Relaxed surfaces of Sc2CoGa (Fm-3m)

Miller indices refer to the conventional cell with roughly a = 6.4 Å. A slab's termination, or an adsorbate's site, needn't be the most stable one. Unless it was free, the lattice is the bulk crystal's, which may come from another functional.

A (110) slab (10 Co, 10 Ga and 20 Sc atoms), relaxed in r2SCAN:
40
Lattice="8.0017 0 0 2.6672 7.5441 0 0 0 24.1396" pbc="T T F"
Sc 1.297 0.919 7.382
Sc 4.037 2.853 7.382
Sc 6.632 4.691 7.382
Sc 9.372 6.625 7.382
Ga 4.001 0 7.489
Ga 1.334 3.772 7.489
Co 6.668 1.886 7.805
Co 4.001 5.658 7.805
Ga 0 0 9.697
Co 2.667 1.886 9.669
Ga 5.334 3.772 9.697
Co 8.002 5.658 9.669
Sc 5.348 0.954 9.78
Sc 7.988 2.818 9.78
Sc 2.681 4.726 9.78
Sc 5.32 6.59 9.78
Ga 4.001 0 12.07
Sc 1.319 0.936 12.07
Co 6.668 1.886 12.07
Sc 4.015 2.836 12.07
Ga 1.334 3.772 12.07
Sc 6.654 4.708 12.07
Co 4.001 5.658 12.07
Sc 9.35 6.608 12.07
Ga 0 0 14.442
Sc 5.348 0.954 14.36
Sc 7.988 2.818 14.36
Ga 5.334 3.772 14.442
Sc 2.681 4.726 14.36
Sc 5.32 6.59 14.36
Co 2.667 1.886 14.471
Co 8.002 5.658 14.471
Co 6.668 1.886 16.335
Co 4.001 5.658 16.335
Ga 4.001 0 16.651
Ga 1.334 3.772 16.651
Sc 1.297 0.919 16.758
Sc 4.037 2.853 16.758
Sc 6.632 4.691 16.758
Sc 9.372 6.625 16.758

A (331) slab (16 Co, 16 Ga and 32 Sc atoms), relaxed in r2SCAN:
64
Lattice="9.2396 0 0 2.3099 10.0686 0 0 0 26.8909" pbc="T T F"
Ga 9.242 0.583 7.611
Sc 8.961 9.746 7.991
Sc 4.907 9.752 7.983
Sc 4.658 6.432 8.519
Sc 9.195 6.43 8.522
Co 2.297 8.196 8.49
Co 6.926 8.061 8.633
Ga 2.318 4.811 8.934
Ga 6.915 4.774 8.981
Sc 4.611 2.996 9.204
Sc 9.242 3.062 9.152
Co 2.278 1.52 9.888
Co 6.956 1.545 9.888
Sc 11.541 10.06 10.227
Sc 4.623 0.022 10.257
Ga 4.622 8.468 10.447
Ga 9.232 8.451 10.455
Sc 2.31 6.887 10.825
Sc 6.924 6.878 10.888
Co 4.612 5.238 11.059
Co 9.242 5.282 11.083
Sc 2.306 3.713 11.535
Sc 6.927 3.707 11.573
Ga 9.241 2.187 11.905
Ga 4.611 2.214 11.961
Sc 2.31 0.516 12.396
Sc 6.925 0.515 12.4
Co 2.313 8.951 12.786
Co 6.92 8.956 12.818
Sc 4.619 7.397 13.097
Sc 9.236 7.414 13.106
Ga 2.298 5.837 13.443
Ga 6.937 5.832 13.507
Sc 9.239 4.256 13.844
Sc 4.617 4.273 13.854
Co 2.315 2.714 14.134
Co 6.922 2.719 14.165
Sc 4.615 1.085 14.555
Sc 9.241 1.086 14.551
Ga 4.625 9.456 14.989
Ga 9.234 9.482 15.045
Sc 2.308 7.962 15.377
Sc 6.929 7.956 15.415
Co 4.623 6.432 15.893
Co 9.233 6.387 15.867
Sc 2.312 4.792 16.063
Sc 6.925 4.783 16.126
Ga 4.613 3.202 16.504
Ga 9.243 3.218 16.495
Sc 2.303 1.578 16.695
Sc 6.934 1.61 16.722
Co 4.649 0.081 17.065
Co 9.208 0.056 17.064
Sc 4.623 8.674 17.747
Sc 9.234 8.605 17.797
Ga 2.321 6.895 17.97
Ga 6.916 6.859 18.016
Co 2.309 3.609 18.319
Sc 4.579 5.239 18.432
Sc 9.28 5.24 18.428
Co 6.938 3.475 18.462
Sc 4.332 1.918 18.969
Sc 9.511 1.925 18.959
Ga 6.923 1.009 19.335

A (111) slab (8 Co, 8 Ga and 16 Sc atoms, net moment 2.6 μB), relaxed in r2SCAN:
32
Lattice="4.6198 0 0 0 8.0017 0 0 0 29.9882" pbc="T T F"
Co 0 5.286 7.944
Sc 2.31 6.795 8.41
Sc 0 2.627 8.536
Ga 2.31 4.113 8.96
Ga 0 7.947 9.314
Sc 2.31 1.42 10.287
Sc 0 5.301 10.351
Co 2.31 6.751 11.149
Co 0 2.626 11.292
Sc 2.31 4.018 12.096
Sc 0 7.999 12.177
Ga 2.31 1.37 13.083
Ga 0 5.306 13.174
Sc 2.31 6.681 14.012
Sc 0 2.658 14.071
Co 2.31 4.025 14.947
Co 0 7.977 15.041
Sc 2.31 1.342 15.917
Sc 0 5.321 15.976
Ga 2.31 6.697 16.814
Ga 0 2.631 16.905
Sc 2.31 4.003 17.811
Sc 0 7.985 17.892
Co 2.31 1.375 18.696
Co 0 5.252 18.839
Sc 2.31 6.702 19.637
Sc 0 2.581 19.701
Ga 2.31 4.056 20.675
Ga 0 7.889 21.028
Sc 2.31 1.374 21.453
Sc 0 5.208 21.578
Co 2.31 6.717 22.044

A (311) slab (12 Co, 12 Ga and 24 Sc atoms, net moment 0.3 μB), relaxed in r2SCAN with the first 18 atoms held:
48
Lattice="8.0017 0 0 -2.6672 8.8462 0 0 0 26.7193" pbc="T T F"
Co 5.334 1.608 11.39
Co 4.001 6.032 11.39
Sc 2.667 0.804 11.882
Sc 1.334 5.227 11.882
Ga 0 0 12.375
Ga -1.334 4.423 12.375
Sc 4.001 3.619 12.867
Sc 2.667 8.042 12.867
Co 1.334 2.815 13.36
Co 0 7.238 13.36
Sc 6.668 2.011 13.852
Sc 5.334 6.434 13.852
Ga 4.001 1.206 14.345
Ga 2.667 5.629 14.345
Sc 1.334 0.402 14.837
Sc 0 4.825 14.837
Co 5.334 4.021 15.33
Co 4.001 8.444 15.33
Ga 5.292 8.648 7.59
Sc -0.089 7.138 8.041
Co 2.604 8.123 7.957
Sc 0.986 2.92 8.063
Ga 6.526 1.818 8.401
Sc 3.915 1.16 8.911
Sc 2.683 5.733 8.897
Co 1.33 0.476 9.477
Co 0.187 4.894 9.612
Sc 5.515 4.029 9.801
Sc 3.971 8.352 10.02
Ga 2.712 3.279 10.295
Ga 1.309 7.628 10.393
Sc 0.025 2.423 10.925
Sc -1.368 6.818 10.868
Sc 2.643 3.206 15.794
Sc 1.368 7.658 15.852
Ga -1.309 6.848 16.326
Ga -0.045 2.35 16.424
Sc 4.031 6.124 16.699
Sc 5.153 1.601 16.918
Co 2.481 0.736 17.107
Co 1.338 5.153 17.242
Sc -1.248 4.469 17.809
Sc 5.318 8.742 17.822
Ga 4.143 3.812 18.318
Sc 1.681 2.71 18.657
Sc 0.089 7.338 18.678
Co 5.398 6.352 18.763
Ga 2.71 5.828 19.13

A (111) slab (12 Co, 12 Ga and 24 Sc atoms, net moment 1.6 μB), relaxed in r2SCAN with the first 18 atoms held:
48
Lattice="8.0017 0 0 4.0009 6.9297 0 0 0 29.0452" pbc="T T F"
Sc 0 0 12.165
Sc 4.001 2.31 12.165
Sc 8.002 4.62 12.165
Co 5.334 0 13.108
Co 1.334 2.31 13.108
Co 5.334 4.62 13.108
Sc 2.667 0 14.051
Sc 6.668 2.31 14.051
Sc 2.667 4.62 14.051
Ga 0 0 14.994
Ga 4.001 2.31 14.994
Ga 8.002 4.62 14.994
Sc 5.334 0 15.937
Sc 1.334 2.31 15.937
Sc 5.334 4.62 15.937
Co 2.667 0 16.88
Co 6.668 2.31 16.88
Co 2.667 4.62 16.88
Ga 4.764 0.989 7.585
Ga 2.475 2.31 7.585
Ga 4.764 3.631 7.586
Sc 7.187 2.31 8.25
Sc 10.409 5.07 8.25
Sc 6.409 6.481 8.251
Co 0 0 9.56
Co 8.002 4.62 9.56
Co 4 2.309 9.668
Sc 5.274 0.105 10.21
Sc 1.455 2.31 10.21
Sc 5.274 4.515 10.21
Ga 6.719 2.31 11.102
Ga 10.644 4.664 11.102
Ga 6.643 6.886 11.102
Sc 0 0 17.823
Sc 4.001 2.311 17.821
Sc 8.002 4.62 17.823
Ga 5.334 0.001 18.79
Ga 1.335 2.31 18.79
Ga 5.335 4.62 18.79
Sc 2.668 0.001 19.811
Sc 6.669 2.311 19.81
Sc 2.668 4.621 19.81
Co 8.002 0.002 20.464
Co 4.002 2.312 20.462
Co 8.003 4.621 20.464
Sc 5.337 0.003 21.542
Sc 1.335 2.313 21.542
Sc 5.334 4.62 21.542
